Relaxed structures: P4/nmm CuMnAs(001) on Fm-3m Cu(100)

4 cells of CuMnAs(001) on 9 of Cu(100), with [010] along [011]; the film is strained by +0.2% and +0.2% in the plane and −0.3% along its normal. The learned potential PET-MAD placed the film on the substrate, for up to three pairs of terminations. DFT then relaxed up to 6 Å on each side of the interface, with the rest of the substrate held and the rest of the film rigid, and the same atoms of each slab alone.

The interface (16 As, 79 Cu and 16 Mn atoms), relaxed in r2SCAN+rVV10:
111
Lattice="7.5718 0 0 0 7.5718 0 0 0 38.4" pbc="T T F"
Cu 0 2.523 7.474
Cu 2.524 2.523 7.474
Cu 5.048 2.523 7.474
Cu 0 5.047 7.474
Cu 2.524 5.047 7.474
Cu 5.048 5.047 7.474
Cu 0 7.57 7.474
Cu 2.524 7.57 7.474
Cu 5.048 7.57 7.474
Cu 1.261 1.261 9.192
Cu 3.785 1.261 9.192
Cu 6.309 1.261 9.192
Cu 1.261 3.784 9.192
Cu 3.785 3.784 9.192
Cu 6.309 3.784 9.192
Cu 1.261 6.308 9.192
Cu 3.785 6.308 9.192
Cu 6.309 6.308 9.192
Cu 0.001 0.001 10.969
Cu 2.525 0.001 10.969
Cu 5.048 0.001 10.969
Cu 0.001 2.525 10.969
Cu 2.525 2.525 10.969
Cu 5.048 2.525 10.969
Cu 0.001 5.049 10.969
Cu 2.525 5.049 10.969
Cu 5.048 5.049 10.969
Cu 1.262 1.262 12.723
Cu 3.786 1.262 12.723
Cu 6.31 1.262 12.723
Cu 1.262 3.786 12.723
Cu 3.786 3.786 12.723
Cu 6.31 3.786 12.723
Cu 1.262 6.31 12.723
Cu 3.786 6.31 12.723
Cu 6.31 6.31 12.723
Cu 0.003 0.002 14.523
Cu 2.516 0.002 14.52
Cu 5.026 0.003 14.523
Cu 2.516 2.514 14.523
Cu 5.04 2.526 14.509
Cu 7.565 2.526 14.508
Cu 2.515 5.064 14.523
Cu 5.04 5.051 14.509
Cu 7.564 5.05 14.509
Cu 1.257 1.255 16.323
Cu 3.758 1.256 16.325
Cu 6.293 1.285 16.266
Cu 1.228 3.79 16.267
Cu 3.788 3.792 16.263
Cu 6.298 3.789 16.315
Cu 1.256 6.326 16.323
Cu 3.756 6.328 16.326
Cu 6.291 6.296 16.265
Cu 5.073 0.009 18.021
Cu 7.489 0.005 18.015
Cu 2.504 2.587 18.017
Cu 2.5 5.003 18.019
Cu 5.022 2.539 18.075
Cu 7.553 2.522 18.082
Cu 5.023 5.051 18.074
Cu 7.544 5.062 18.079
Cu 2.482 0.014 18.245
Cu 6.244 1.409 19.889
Cu 1.064 3.807 19.896
Cu 3.844 3.807 19.881
Cu 6.245 6.207 19.884
Cu 0.733 0.029 20.226
Cu 4.157 0.029 20.205
Cu 2.433 1.738 20.217
Cu 2.433 5.885 20.21
As 0.467 1.998 21.638
As 4.402 1.994 21.629
As 0.468 5.632 21.635
As 4.401 5.634 21.625
Mn 6.216 3.816 22.008
Mn 2.442 0.026 22.246
Mn 6.214 0.027 22.167
Mn 2.438 3.816 22.168
Mn 0.52 1.931 24.121
Mn 4.316 1.933 24.112
Mn 0.52 5.708 24.118
Mn 4.317 5.706 24.109
As 6.202 0.033 24.631
As 2.419 3.82 24.631
As 6.203 3.82 24.581
As 2.419 0.033 24.664
Cu 0.524 0.034 26.264
Cu 4.31 0.034 26.264
Cu 2.417 1.927 26.264
Cu 6.203 1.927 26.264
Cu 0.524 3.82 26.264
Cu 4.31 3.82 26.264
Cu 2.417 5.713 26.264
Cu 6.203 5.713 26.264
As 0.524 1.927 27.914
As 4.31 1.927 27.914
As 0.524 5.713 27.914
As 4.31 5.713 27.914
Mn 2.417 0.034 28.388
Mn 6.203 0.034 28.388
Mn 2.417 3.82 28.388
Mn 6.203 3.82 28.388
Mn 0.524 1.927 30.392
Mn 4.31 1.927 30.392
Mn 0.524 5.713 30.392
Mn 4.31 5.713 30.392
As 2.417 0.034 30.865
As 6.203 0.034 30.865
As 2.417 3.82 30.865
As 6.203 3.82 30.865

The strained slab of P4/nmm CuMnAs(001) alone (16 As, 16 Cu and 16 Mn atoms), relaxed in r2SCAN+rVV10:
48
Lattice="7.5718 0 0 0 7.5718 0 0 0 24" pbc="T T F"
Cu 0.513 0.04 6.706
Cu 4.299 0.04 6.706
Cu 2.406 1.933 6.706
Cu 6.192 1.933 6.706
Cu 0.513 3.826 6.706
Cu 4.299 3.826 6.706
Cu 2.406 5.719 6.706
Cu 6.192 5.719 6.706
As 0.513 1.933 8.235
As 4.299 1.933 8.235
As 0.513 5.718 8.236
As 4.299 5.718 8.235
Mn 2.406 0.04 8.649
Mn 6.192 0.04 8.649
Mn 2.406 3.826 8.649
Mn 6.192 3.826 8.649
Mn 0.513 1.931 10.704
Mn 4.299 1.931 10.704
Mn 0.513 5.717 10.704
Mn 4.299 5.717 10.704
As 2.406 0.038 11.165
As 6.192 0.038 11.165
As 2.406 3.824 11.165
As 6.192 3.824 11.165
Cu 0.513 0.038 12.825
Cu 4.299 0.038 12.825
Cu 2.406 1.931 12.825
Cu 6.192 1.931 12.825
Cu 0.513 3.824 12.825
Cu 4.299 3.824 12.825
Cu 2.406 5.717 12.825
Cu 6.192 5.717 12.825
As 0.513 1.931 14.476
As 4.299 1.931 14.476
As 0.513 5.717 14.476
As 4.299 5.717 14.476
Mn 2.406 0.038 14.95
Mn 6.192 0.038 14.95
Mn 2.406 3.824 14.95
Mn 6.192 3.824 14.95
Mn 0.513 1.931 16.954
Mn 4.299 1.931 16.954
Mn 0.513 5.717 16.954
Mn 4.299 5.717 16.954
As 2.406 0.038 17.427
As 6.192 0.038 17.427
As 2.406 3.824 17.427
As 6.192 3.824 17.427

The interface (16 As, 79 Cu and 16 Mn atoms), relaxed in r2SCAN+rVV10:
111
Lattice="7.5718 0 0 0 7.5718 0 0 0 38.4" pbc="T T F"
Cu 0 2.523 7.496
Cu 2.524 2.523 7.496
Cu 5.048 2.523 7.496
Cu 0 5.047 7.496
Cu 2.524 5.047 7.496
Cu 5.048 5.047 7.496
Cu 0 7.57 7.496
Cu 2.524 7.57 7.496
Cu 5.048 7.57 7.496
Cu 1.261 1.261 9.214
Cu 3.785 1.261 9.214
Cu 6.309 1.261 9.214
Cu 1.261 3.784 9.214
Cu 3.785 3.784 9.214
Cu 6.309 3.784 9.214
Cu 1.261 6.308 9.214
Cu 3.785 6.308 9.214
Cu 6.309 6.308 9.214
Cu 0.001 0.001 10.991
Cu 2.525 0.001 10.991
Cu 5.048 0.001 10.991
Cu 0.001 2.525 10.991
Cu 2.525 2.525 10.991
Cu 5.048 2.525 10.991
Cu 0.001 5.049 10.991
Cu 2.525 5.049 10.991
Cu 5.048 5.049 10.991
Cu 1.262 1.262 12.745
Cu 3.786 1.262 12.745
Cu 6.31 1.262 12.745
Cu 1.262 3.786 12.745
Cu 3.786 3.786 12.745
Cu 6.31 3.786 12.745
Cu 1.262 6.31 12.745
Cu 3.786 6.31 12.745
Cu 6.31 6.31 12.745
Cu 0.001 0.003 14.546
Cu 2.52 0.004 14.512
Cu 5.052 0.004 14.513
Cu 0.001 2.522 14.51
Cu 2.521 2.524 14.512
Cu 5.052 2.524 14.512
Cu 0 5.054 14.516
Cu 2.521 5.054 14.511
Cu 5.052 5.054 14.511
Cu 3.787 3.797 16.247
Cu 1.284 1.296 16.29
Cu 3.786 1.253 16.29
Cu 6.29 1.297 16.289
Cu 1.246 3.784 16.293
Cu 6.327 3.783 16.293
Cu 1.294 6.293 16.279
Cu 3.785 6.335 16.294
Cu 6.28 6.292 16.278
Cu 0 7.562 17.911
Cu 2.537 2.545 18.036
Cu 5.039 2.543 18.038
Cu 2.522 5.059 18.041
Cu 5.053 5.061 18.04
Cu 2.463 0.016 18.119
Cu 5.111 0.015 18.109
Cu 0.001 5.11 18.077
Cu 0.002 2.462 18.159
As 3.799 3.888 19.88
As 3.801 0.131 20.113
As 0.018 3.9 20.118
As 0.021 0.16 20.199
Mn 1.885 1.997 20.494
Mn 5.723 1.996 20.491
Mn 1.873 5.845 20.467
Mn 5.736 5.846 20.462
Mn 3.805 3.929 22.429
Mn 0.02 0.147 22.62
Mn 3.805 0.144 22.565
Mn 0.019 3.932 22.567
As 1.923 2.049 23.014
As 5.688 2.049 23.013
As 1.922 5.815 22.999
As 5.689 5.815 22.997
Cu 3.806 2.051 24.644
Cu 1.923 3.937 24.642
Cu 5.688 3.937 24.642
Cu 0.019 5.82 24.649
Cu 3.806 5.817 24.64
Cu 1.921 0.145 24.651
Cu 5.691 0.145 24.651
Cu 0.019 2.049 24.653
As 0.02 0.148 26.286
As 3.806 0.148 26.286
As 0.02 3.934 26.286
As 3.806 3.934 26.286
Mn 1.913 2.041 26.76
Mn 5.698 2.041 26.76
Mn 1.913 5.827 26.76
Mn 5.698 5.827 26.76
Mn 0.02 0.148 28.764
Mn 3.806 0.148 28.764
Mn 0.02 3.934 28.764
Mn 3.806 3.934 28.764
As 1.913 2.041 29.237
As 5.698 2.041 29.237
As 1.913 5.827 29.237
As 5.698 5.827 29.237
Cu 1.913 0.148 30.888
Cu 5.698 0.148 30.888
Cu 0.02 2.041 30.888
Cu 3.806 2.041 30.888
Cu 1.913 3.934 30.888
Cu 5.698 3.934 30.888
Cu 0.02 5.827 30.888
Cu 3.806 5.827 30.888

The strained slab of P4/nmm CuMnAs(001) alone (16 As, 16 Cu and 16 Mn atoms), relaxed in r2SCAN+rVV10:
48
Lattice="7.5718 0 0 0 7.5718 0 0 0 24" pbc="T T F"
As 0.023 0.144 6.567
As 3.809 0.144 6.567
As 0.023 3.93 6.567
As 3.809 3.93 6.567
Mn 1.916 2.037 6.931
Mn 5.702 2.037 6.931
Mn 1.916 5.823 6.931
Mn 5.702 5.823 6.931
Mn 0.021 0.149 9.037
Mn 3.807 0.149 9.037
Mn 0.021 3.935 9.037
Mn 3.807 3.935 9.037
As 1.914 2.043 9.557
As 5.7 2.043 9.557
As 1.914 5.829 9.557
As 5.7 5.829 9.557
Cu 1.913 0.15 11.189
Cu 5.699 0.15 11.189
Cu 0.02 2.044 11.189
Cu 3.806 2.044 11.189
Cu 1.913 3.936 11.189
Cu 5.699 3.936 11.189
Cu 0.02 5.83 11.189
Cu 3.806 5.83 11.189
As 0.02 0.152 12.825
As 3.806 0.152 12.825
As 0.02 3.938 12.825
As 3.806 3.938 12.825
Mn 1.913 2.045 13.299
Mn 5.699 2.045 13.299
Mn 1.913 5.831 13.299
Mn 5.699 5.831 13.299
Mn 0.02 0.152 15.303
Mn 3.806 0.152 15.303
Mn 0.02 3.938 15.303
Mn 3.806 3.938 15.303
As 1.913 2.045 15.776
As 5.699 2.045 15.776
As 1.913 5.831 15.776
As 5.699 5.831 15.776
Cu 1.913 0.152 17.427
Cu 5.699 0.152 17.427
Cu 0.02 2.045 17.427
Cu 3.806 2.045 17.427
Cu 1.913 3.938 17.427
Cu 5.699 3.938 17.427
Cu 0.02 5.831 17.427
Cu 3.806 5.831 17.427
